Relaxed crystal structures

EuZrSi2O7 (C2), relaxed in r2SCAN:
{"group": "C2", "cell": {"a": 6.997, "b": 8.752, "c": 4.701, "beta": 100.21}, "sites": [["Eu", "2a", 0, 0, 0], ["Zr", "2a", 0, 0.6012, 0], ["Si", "4c", 0.2102, 0.2778, 0.4247], ["O", "2b", 0, 0.2156, 0.5], ["O", "4c", 0.1349, 0.7833, 0.2779], ["O", "4c", 0.1797, 0.4375, 0.2447], ["O", "4c", 0.2246, 0.6439, 0.7791]]}

Ba2PbZrO6 (R-3), relaxed in r2SCAN:
{"group": "R-3", "cell": {"a": 6.004, "c": 14.651}, "sites": [["Ba", "6c", 0, 0, 0.25], ["Zr", "3a", 0, 0, 0], ["Pb", "3b", 0, 0, 0.5], ["O", "18f", 0.196, 0.327, 0.0819]]}

PbLa2ZrO7 (Imma), relaxed in r2SCAN:
{"group": "Imma", "cell": {"a": 7.742, "b": 7.688, "c": 10.921}, "sites": [["La", "4b", 0, 0, 0.5], ["La", "4d", 0.25, 0.25, 0.75], ["Pb", "4a", 0, 0, 0], ["Zr", "4c", 0.25, 0.25, 0.25], ["O", "4e", 0, 0.25, 0.6242], ["O", "4e", 0, 0.25, 0.3256], ["O", "4e", 0, 0.25, 0.9073], ["O", "16j", 0.2137, 0.4571, 0.1259]]}

PbSm2ZrO7 (Imma), relaxed in r2SCAN:
{"group": "Imma", "cell": {"a": 7.616, "b": 7.538, "c": 10.72}, "sites": [["Sm", "4b", 0, 0, 0.5], ["Sm", "4d", 0.25, 0.25, 0.75], ["Pb", "4a", 0, 0, 0], ["Zr", "4c", 0.25, 0.25, 0.25], ["O", "4e", 0, 0.25, 0.6241], ["O", "4e", 0, 0.25, 0.3302], ["O", "4e", 0, 0.25, 0.9021], ["O", "16j", 0.2186, 0.4625, 0.1256]]}

PbGd2ZrO7 (Imma), relaxed in r2SCAN:
{"group": "Imma", "cell": {"a": 7.582, "b": 7.497, "c": 10.666}, "sites": [["Gd", "4b", 0, 0, 0.5], ["Gd", "4d", 0.25, 0.25, 0.75], ["Pb", "4a", 0, 0, 0], ["Zr", "4c", 0.25, 0.25, 0.25], ["O", "4e", 0, 0.25, 0.6237], ["O", "4e", 0, 0.25, 0.3307], ["O", "4e", 0, 0.25, 0.9001], ["O", "16j", 0.2201, 0.4639, 0.1254]]}

PbSm2ZrO7 (P4122), relaxed in r2SCAN:
{"group": "P4_122", "cell": {"a": 7.58, "c": 10.719}, "sites": [["Sm", "4a", 0, 0.7456, 0], ["Sm", "4b", 0.5, 0.7512, 0], ["Pb", "4a", 0, 0.2489, 0], ["Zr", "4b", 0.5, 0.2495, 0], ["O", "4c", 0.2525, 0.2525, 0.375], ["O", "4c", 0.5474, 0.5474, 0.375], ["O", "4c", 0.9731, 0.9731, 0.375], ["O", "8d", 0.9673, 0.5343, 0.3721], ["O", "8d", 0.745, 0.7501, 0.5907]]}

PbSm2ZrO7 (P2/c), relaxed in r2SCAN:
{"group": "P2/n", "cell": {"a": 7.577, "b": 7.582, "c": 10.718, "beta": 89.54}, "sites": [["Pb", "2a", 0, 0, 0], ["Pb", "2f", 0.25, 0.2483, 0.75], ["Zr", "2c", 0, 0.5, 0], ["Zr", "2e", 0.75, 0.2502, 0.75], ["Sm", "2d", 0, 0, 0.5], ["Sm", "2b", 0, 0.5, 0.5], ["Sm", "2e", 0.25, 0.2472, 0.25], ["Sm", "2f", 0.75, 0.2555, 0.25], ["O", "4g", 0.0009, 0.2525, 0.3751], ["O", "4g", 0.7951, 0.4529, 0.8752], ["O", "4g", 0.2224, 0.0257, 0.875], ["O", "4g", 0.2155, 0.4652, 0.878], ["O", "4g", 0.7837, 0.0336, 0.8719], ["O", "4g", 0.0029, 0.2551, 0.0907], ["O", "4g", 0.9965, 0.2496, 0.6594]]}

PbSm2ZrO7 (Ama2), relaxed in r2SCAN:
{"group": "Ama2", "cell": {"a": 7.565, "b": 10.57, "c": 7.628}, "sites": [["Pb", "4a", 0, 0, 0], ["Sm", "4a", 0, 0, 0.4842], ["Sm", "4b", 0.25, 0.2333, 0.7611], ["Zr", "4b", 0.25, 0.2391, 0.2254], ["O", "4b", 0.25, 0.0979, 0.0066], ["O", "4b", 0.25, 0.142, 0.4766], ["O", "4b", 0.25, 0.3586, 0.005], ["O", "8c", 0.0149, 0.3697, 0.7172], ["O", "8c", 0.0484, 0.3709, 0.2892]]}

PbSm2ZrO7 (P-4m2), relaxed in r2SCAN:
{"group": "P-4m2", "cell": {"a": 7.575, "c": 10.721}, "sites": [["Pb", "4j", 0.2507, 0, 0.8742], ["Zr", "4k", 0.2508, 0.5, 0.3763], ["Sm", "4j", 0.2518, 0, 0.3775], ["Sm", "4k", 0.2523, 0.5, 0.8718], ["O", "1d", 0, 0, 0.5], ["O", "1b", 0.5, 0.5, 0], ["O", "2g", 0, 0.5, 0.7465], ["O", "2e", 0, 0, 0.223], ["O", "4h", 0.2199, 0.2199, 0], ["O", "2f", 0.5, 0.5, 0.2927], ["O", "4i", 0.2894, 0.2894, 0.5], ["O", "2g", 0, 0.5, 0.0275], ["O", "2g", 0, 0.5, 0.4573], ["O", "8l", 0.2183, 0.2875, 0.2525]]}

PbSm2ZrO7 (Pmm2), relaxed in r2SCAN:
{"group": "Pmm2", "cell": {"a": 7.551, "b": 7.599, "c": 10.699}, "sites": [["Pb", "2e", 0.2523, 0, 0.8742], ["Pb", "2g", 0, 0.2541, 0.137], ["Zr", "2f", 0.2452, 0.5, 0.3987], ["Zr", "2h", 0.5, 0.2657, 0.6157], ["Sm", "2e", 0.2532, 0, 0.392], ["Sm", "2g", 0, 0.2443, 0.6336], ["Sm", "2f", 0.2548, 0.5, 0.8767], ["Sm", "2h", 0.5, 0.2356, 0.1208], ["O", "1a", 0, 0, 0.5077], ["O", "1d", 0.5, 0.5, 0.012], ["O", "1b", 0, 0.5, 0.757], ["O", "1c", 0.5, 0, 0.2574], ["O", "1a", 0, 0, 0.2345], ["O", "1a", 0, 0, 0.7801], ["O", "4i", 0.2154, 0.2141, 0.0065], ["O", "1d", 0.5, 0.5, 0.467], ["O", "1d", 0.5, 0.5, 0.7205], ["O", "4i", 0.2617, 0.2667, 0.5103], ["O", "1b", 0, 0.5, 0.0388], ["O", "1c", 0.5, 0, 0.9788], ["O", "1b", 0, 0.5, 0.4735], ["O", "1c", 0.5, 0, 0.5458], ["O", "4i", 0.2373, 0.3069, 0.2581], ["O", "4i", 0.2979, 0.2206, 0.7549]]}
